Relaxed structures: P63/mmc Ti2GaC(0001) on P63mc BeO(0001)A

3 cells of Ti2GaC(0001) on 4 of BeO(0001)A, with [01-10] along [11-20]; the film is strained by +1.3% and +1.3% in the plane and −0.5% along its normal. The learned potential PET-MAD placed the film on the substrate, for up to three pairs of terminations. DFT then relaxed up to 6 Å on each side of the interface, with the rest of the substrate held and the rest of the film rigid, and the same atoms of each slab alone.

The interface (36 Be, 6 C, 6 Ga, 36 O and 12 Ti atoms), relaxed in r2SCAN+rVV10:
96
Lattice="5.3774 0 0 -2.6887 4.657 0 0 0 44.8" pbc="T T F"
O 1.344 0.777 6.56
O -0.002 3.108 6.561
O 2.69 3.108 6.56
Be -1.345 3.884 6.964
Be 0.241 1.694 7.08
Be 2.448 1.693 7.078
Be 1.344 3.609 7.076
O -0.014 1.545 8.657
O 2.703 1.545 8.656
O -1.345 3.882 8.706
O 1.344 3.898 8.655
Be 1.344 0.745 9.214
Be 4.033 0.777 9.211
Be -0.028 3.122 9.214
Be 2.716 3.122 9.214
O 1.344 0.776 10.848
O 4.033 0.776 10.848
O 0 3.105 10.848
O 2.689 3.105 10.848
Be 0 1.552 11.382
Be 2.689 1.552 11.382
Be -1.344 3.881 11.382
Be 1.344 3.881 11.382
O 0 1.552 13.032
O 2.689 1.552 13.032
O -1.344 3.881 13.032
O 1.344 3.881 13.032
Be 1.344 0.776 13.565
Be 4.033 0.776 13.565
Be 0 3.105 13.565
Be 2.689 3.105 13.565
O 1.344 0.776 15.215
O 4.033 0.776 15.215
O 0 3.105 15.215
O 2.689 3.105 15.215
Be 0 1.552 15.748
Be 2.689 1.552 15.748
Be -1.344 3.881 15.748
Be 1.344 3.881 15.748
O 0 1.552 17.398
O 2.689 1.552 17.398
O -1.344 3.881 17.398
O 1.344 3.881 17.398
Be 1.344 0.776 17.931
Be 4.033 0.776 17.931
Be 0 3.105 17.931
Be 2.689 3.105 17.931
O 1.344 0.776 19.581
O 4.033 0.776 19.581
O 0 3.105 19.581
O 2.689 3.105 19.581
Be 0 1.552 20.114
Be 2.689 1.552 20.114
Be -1.344 3.881 20.114
Be 1.344 3.881 20.114
O 0 1.552 21.761
O 2.69 1.551 21.76
O -1.344 3.882 21.76
O 1.342 3.879 21.76
Be 1.343 0.779 22.298
Be 4.036 0.774 22.298
Be -0.003 3.102 22.298
Be 2.688 3.104 22.287
O 2.687 3.103 23.93
O 1.348 0.781 23.951
O 4.037 0.768 23.952
O -0.009 3.103 23.951
Be 2.706 1.54 24.469
Be 0 1.551 24.533
Be -1.345 3.899 24.469
Be 1.325 3.869 24.472
O 0.005 1.551 26.114
Ti 4.539 0.099 27.282
Ti 1.692 1.551 27.283
Ti -0.832 3.017 27.283
C 3.584 1.558 28.424
C 0.907 3.114 28.43
C -1.78 4.654 28.424
Ti 2.696 0.001 29.543
Ti 2.694 3.106 29.541
Ti 0.008 1.556 29.612
Ga 4.487 0.002 31.724
Ga 1.799 1.554 31.724
Ga -0.89 3.106 31.724
Ti 2.693 0 33.873
Ti 0.004 1.553 33.873
Ti 2.693 3.105 33.873
C 3.589 1.552 35.005
C 0.9 3.104 35.005
C -1.788 4.656 35.005
Ti 4.485 0 36.15
Ti 1.796 1.552 36.15
Ti -0.892 3.104 36.15
Ga 2.699 0 38.26
Ga 0.011 1.553 38.26
Ga 2.699 3.105 38.26

The slab of P63mc BeO(0001)A alone (36 Be and 36 O atoms), relaxed in r2SCAN+rVV10:
72
Lattice="5.3774 0 0 -2.6887 4.657 0 0 0 33.6" pbc="T T F"
O 1.344 0.777 7.28
O -0.002 3.108 7.28
O 2.69 3.108 7.279
Be -1.345 3.884 7.684
Be 0.241 1.694 7.8
Be 2.448 1.693 7.797
Be 1.344 3.609 7.795
O -0.014 1.545 9.376
O 2.703 1.545 9.376
O -1.345 3.882 9.425
O 1.344 3.898 9.375
Be 1.344 0.745 9.934
Be 4.033 0.777 9.93
Be -0.028 3.122 9.933
Be 2.716 3.122 9.933
O 1.344 0.776 11.568
O 4.033 0.776 11.568
O 0 3.105 11.568
O 2.689 3.105 11.568
Be 0 1.552 12.101
Be 2.689 1.552 12.101
Be -1.344 3.881 12.101
Be 1.344 3.881 12.101
O 0 1.552 13.751
O 2.689 1.552 13.751
O -1.344 3.881 13.751
O 1.344 3.881 13.751
Be 1.344 0.776 14.284
Be 4.033 0.776 14.284
Be 0 3.105 14.284
Be 2.689 3.105 14.284
O 1.344 0.776 15.934
O 4.033 0.776 15.934
O 0 3.105 15.934
O 2.689 3.105 15.934
Be 0 1.552 16.467
Be 2.689 1.552 16.467
Be -1.344 3.881 16.467
Be 1.344 3.881 16.467
O 0 1.552 18.117
O 2.689 1.552 18.117
O -1.344 3.881 18.117
O 1.344 3.881 18.117
Be 1.344 0.776 18.651
Be 4.033 0.776 18.651
Be 0 3.105 18.651
Be 2.689 3.105 18.651
O 1.344 0.776 20.3
O 4.033 0.776 20.3
O 0 3.105 20.3
O 2.689 3.105 20.3
Be 0 1.552 20.834
Be 2.689 1.552 20.834
Be -1.344 3.881 20.834
Be 1.344 3.881 20.834
O -1.344 3.881 22.444
O -0.016 1.543 22.485
O 2.705 1.543 22.485
O 1.344 3.899 22.485
Be 1.344 0.794 22.972
Be 0.016 3.095 22.972
Be 2.673 3.095 22.972
Be 4.033 0.776 23.176
O 1.344 0.735 24.576
O -0.036 3.125 24.576
O 2.724 3.125 24.576
Be -1.344 3.88 24.753
O 4.033 0.776 25.024
Be 0.201 1.668 25.353
Be 2.487 1.668 25.353
Be 1.344 3.647 25.353
O 1.344 2.329 26.331

The strained slab of P63/mmc Ti2GaC(0001) alone (6 C, 6 Ga and 12 Ti atoms), relaxed in r2SCAN+rVV10:
24
Lattice="5.3774 0 0 -2.6887 4.657 0 0 0 24" pbc="T T F"
Ti 4.487 0.001 6.524
Ti 1.798 1.553 6.524
Ti -0.89 3.105 6.524
C 0.902 0 7.615
C 3.59 1.552 7.615
C 0.902 3.105 7.614
Ti 2.695 0.002 8.778
Ti 0.007 1.554 8.779
Ti 2.695 3.107 8.778
Ga 1.797 1.55 10.936
Ga -0.892 3.102 10.936
Ga 1.797 4.654 10.936
Ti 0.002 1.549 13.084
Ti 2.691 3.101 13.084
Ti 0.002 4.653 13.084
C 3.587 1.548 14.216
C 0.898 3.1 14.216
C -1.79 4.652 14.216
Ti 1.795 1.548 15.361
Ti -0.894 3.1 15.361
Ti 1.795 4.653 15.361
Ga 0.009 1.549 17.471
Ga 2.697 3.101 17.471
Ga 0.009 4.653 17.471

The interface (36 Be, 6 C, 6 Ga, 36 O and 12 Ti atoms), relaxed in r2SCAN+rVV10:
96
Lattice="5.3774 0 0 -2.6887 4.657 0 0 0 44.8" pbc="T T F"
Be -1.344 2.332 6.813
O 4.033 0.873 7.379
O -0.081 3.062 7.379
O 2.77 3.061 7.378
O 1.344 0.78 7.535
Be 1.344 3.884 7.769
Be 0.093 1.503 8.032
Be 2.596 1.503 8.03
Be -1.345 3.991 8.03
O 1.343 3.883 9.519
O -0.001 1.554 9.644
O 2.688 1.554 9.643
O -1.346 3.882 9.642
Be 4.032 0.769 10.141
Be 0.007 3.111 10.141
Be 2.68 3.111 10.141
Be 1.344 0.777 10.176
O 1.344 0.776 11.792
O 4.033 0.776 11.792
O 0 3.105 11.792
O 2.689 3.105 11.792
Be 0 1.552 12.325
Be 2.689 1.552 12.325
Be -1.344 3.881 12.325
Be 1.344 3.881 12.325
O 0 1.552 13.975
O 2.689 1.552 13.975
O -1.344 3.881 13.975
O 1.344 3.881 13.975
Be 1.344 0.776 14.508
Be 4.033 0.776 14.508
Be 0 3.105 14.508
Be 2.689 3.105 14.508
O 1.344 0.776 16.158
O 4.033 0.776 16.158
O 0 3.105 16.158
O 2.689 3.105 16.158
Be 0 1.552 16.691
Be 2.689 1.552 16.691
Be -1.344 3.881 16.691
Be 1.344 3.881 16.691
O 0 1.552 18.341
O 2.689 1.552 18.341
O -1.344 3.881 18.341
O 1.344 3.881 18.341
Be 1.344 0.776 18.874
Be 4.033 0.776 18.874
Be 0 3.105 18.874
Be 2.689 3.105 18.874
O 1.344 0.776 20.524
O 4.033 0.776 20.524
O 0 3.105 20.524
O 2.689 3.105 20.524
Be 0 1.552 21.058
Be 2.689 1.552 21.058
Be -1.344 3.881 21.058
Be 1.344 3.881 21.058
O -0.006 1.545 22.69
O 2.686 1.551 22.701
O 1.349 3.844 22.696
O -1.344 3.881 22.728
Be 4.028 0.719 23.214
Be 1.338 0.788 23.174
Be 0.021 3.096 23.289
Be 2.677 3.106 23.304
O 4.014 0.705 24.791
O 1.331 0.825 24.868
O -0.052 3.042 24.933
O 2.785 3.058 24.992
Be -0.101 1.496 25.228
Be 2.755 1.505 25.213
Be -1.301 3.928 25.211
Ti 1.275 4.238 26.817
Ti 1.313 0.984 27.203
Ti -1.371 2.57 27.19
C 0.425 2.589 28.224
C 3.092 1.043 28.306
C -2.286 4.136 28.257
Ti -0.506 1.016 29.393
Ti 2.186 2.616 29.375
Ti -0.454 4.128 29.395
Ga 1.308 1.033 31.555
Ga -1.381 2.585 31.555
Ga 1.308 4.138 31.555
Ti -0.487 1.032 33.703
Ti 2.202 2.584 33.703
Ti -0.487 4.136 33.703
C 3.098 1.03 34.835
C 0.409 2.583 34.835
C -2.279 4.135 34.835
Ti 1.306 1.031 35.98
Ti -1.383 2.583 35.98
Ti 1.306 4.136 35.98
Ga -0.48 1.032 38.09
Ga 2.208 2.584 38.09
Ga -0.48 4.136 38.09

The slab of P63mc BeO(0001)A alone (36 Be and 36 O atoms), relaxed in r2SCAN+rVV10:
72
Lattice="5.3774 0 0 -2.6887 4.657 0 0 0 32" pbc="T T F"
Be -1.344 2.332 6.873
O 4.033 0.873 7.439
O -0.081 3.062 7.44
O 2.77 3.061 7.439
O 1.344 0.78 7.596
Be 1.344 3.884 7.83
Be 0.093 1.503 8.092
Be 2.596 1.503 8.09
Be -1.345 3.991 8.09
O 1.343 3.883 9.579
O -0.001 1.554 9.704
O 2.688 1.554 9.703
O -1.346 3.882 9.703
Be 1.344 0.777 10.236
Be 4.032 0.769 10.201
Be 0.007 3.111 10.202
Be 2.68 3.111 10.202
O 1.344 0.776 11.852
O 4.033 0.776 11.852
O 0 3.105 11.852
O 2.689 3.105 11.852
Be 0 1.552 12.386
Be 2.689 1.552 12.386
Be -1.344 3.881 12.386
Be 1.344 3.881 12.386
O 0 1.552 14.036
O 2.689 1.552 14.036
O -1.344 3.881 14.036
O 1.344 3.881 14.036
Be 1.344 0.776 14.569
Be 4.033 0.776 14.569
Be 0 3.105 14.569
Be 2.689 3.105 14.569
O 1.344 0.776 16.219
O 4.033 0.776 16.219
O 0 3.105 16.219
O 2.689 3.105 16.219
Be 0 1.552 16.752
Be 2.689 1.552 16.752
Be -1.344 3.881 16.752
Be 1.344 3.881 16.752
O 0 1.552 18.402
O 2.689 1.552 18.402
O -1.344 3.881 18.402
O 1.344 3.881 18.402
Be 1.344 0.776 18.935
Be 4.033 0.776 18.935
Be 0 3.105 18.935
Be 2.689 3.105 18.935
O 1.344 0.776 20.585
O 4.033 0.776 20.585
O 0 3.105 20.585
O 2.689 3.105 20.585
Be 0 1.552 21.118
Be 2.689 1.552 21.118
Be -1.344 3.881 21.118
Be 1.344 3.881 21.118
O 1.344 3.88 22.745
O 0.007 1.548 22.761
O 2.682 1.548 22.761
O -1.344 3.889 22.761
Be 1.344 0.776 23.23
Be 4.033 0.739 23.34
Be 0.032 3.123 23.34
Be 2.657 3.123 23.34
O 4.033 0.833 24.938
O -0.05 3.075 24.938
O 2.739 3.075 24.938
O 1.344 0.775 24.977
Be -0.037 1.573 25.136
Be 2.726 1.573 25.136
Be -1.344 3.837 25.136
